Relaxed structures: Im-3m Na(111) on P63/mmc Zr3Al3C5(0001)

1 cell of Na(111) on 3 of Zr3Al3C5(0001), with [1-10] along [1-100]; the film is strained by −2.1% and −2.1% in the plane and +1.7% along its normal. The learned potential PET-MAD placed the film on the substrate, for up to three pairs of terminations. DFT then relaxed up to 6 Å on each side of the interface, with the rest of the substrate held and the rest of the film rigid, and the same atoms of each slab alone.

The interface (Al9C15Na10Zr9), relaxed in r2SCAN+rVV10:
43
Lattice="0 5.7924 0 -5.0164 -2.8962 0 0 0 38.4" pbc="T T F"
Al -5.016 -0.964 7.509
Al -1.671 -0.964 7.509
Al -3.344 1.932 7.509
C -3.343 -0.001 7.945
C -5.015 2.896 7.945
C -1.671 2.896 7.945
Zr -3.346 -1.931 9.728
Zr -1.674 0.966 9.728
Zr -0.002 3.862 9.728
C -3.345 1.929 10.937
C -0.001 1.929 10.937
C -1.673 4.826 10.937
Zr -3.344 0 12.335
Zr 0 0 12.335
Zr -1.672 2.896 12.335
C -3.344 -1.931 13.72
C -1.672 0.965 13.72
C 0 3.862 13.72
Zr -1.673 -0.966 14.949
Zr -3.344 1.931 14.95
Zr -0.001 1.931 14.949
C -1.675 2.896 16.547
C -3.345 0.002 16.555
C -0.002 0.001 16.553
Al -3.345 -1.931 17.212
Al -1.671 0.969 17.213
Al -0.005 3.86 17.209
Al -3.346 0.004 19.036
Al -5.016 2.891 19.041
Al -1.676 2.898 19.053
C -3.347 -1.929 19.266
C -1.672 0.965 19.271
C -0.002 3.859 19.262
Na -5.01 -1.002 21.239
Na -1.706 -0.929 21.278
Na -3.327 1.933 21.321
Na -0.374 3.619 24.127
Na -3.731 3.625 24.756
Na -2.065 0.726 26.132
Na -0.391 3.623 27.404
Na -3.734 3.624 28.691
Na -2.056 0.734 29.686
Na -0.377 3.627 30.96

The strained slab of Im-3m Na(111) alone (Na10), relaxed in r2SCAN+rVV10:
10
Lattice="0 5.7924 0 -5.0164 -2.8962 0 0 0 24" pbc="T T F"
Na -0.414 3.637 6.602
Na -3.766 -2.155 7.949
Na -2.081 0.734 8.861
Na -0.42 3.617 10.191
Na -3.77 3.608 11.507
Na -2.095 0.708 12.57
Na -0.421 3.605 13.842
Na -3.764 3.605 15.129
Na -2.086 0.716 16.125
Na -0.407 3.608 17.398

The interface (Al9C15Na10Zr9), relaxed in r2SCAN+rVV10:
43
Lattice="0 5.7924 0 -5.0164 -2.8962 0 0 0 38.4" pbc="T T F"
Al -3.348 -0.002 6.992
Al -0.003 -0.002 6.992
Al -1.675 2.894 6.992
C -1.675 0.963 7.193
C -3.348 3.859 7.193
C -0.003 3.859 7.193
Al -3.343 -1.93 9.159
Al -5.015 0.966 9.159
Al -1.671 0.966 9.159
C -5.015 -2.895 10.04
C -3.343 0.001 10.04
C -1.671 2.897 10.04
Zr -1.672 -0.965 11.464
Zr -3.344 1.931 11.464
Zr 0 1.931 11.464
C -3.344 -1.931 12.718
C -1.672 0.965 12.718
C 0 3.862 12.718
Zr -3.342 -0.002 14.122
Zr -5.014 2.895 14.114
Zr -1.669 2.895 14.118
C -5.016 -0.968 15.484
C -3.345 1.931 15.485
C -1.67 4.826 15.485
Zr -1.661 0.964 16.775
Zr -3.344 3.852 16.775
Zr 0 3.865 16.774
C -5.014 2.894 18.24
C -1.67 2.896 18.301
C -3.344 -0.002 18.372
Al -0.021 1.893 19.049
Al -1.628 4.826 19.049
Al -3.364 1.966 19.052
Na -3.346 -0.001 21.337
Na -1.674 2.891 21.666
Na 0 5.784 22.271
Na -3.337 -0.045 24.516
Na -1.662 2.854 25.408
Na -5.008 2.851 26.671
Na -3.334 -0.044 27.942
Na -1.661 2.853 29.23
Na -4.998 2.859 30.225
Na -3.32 -0.04 31.499
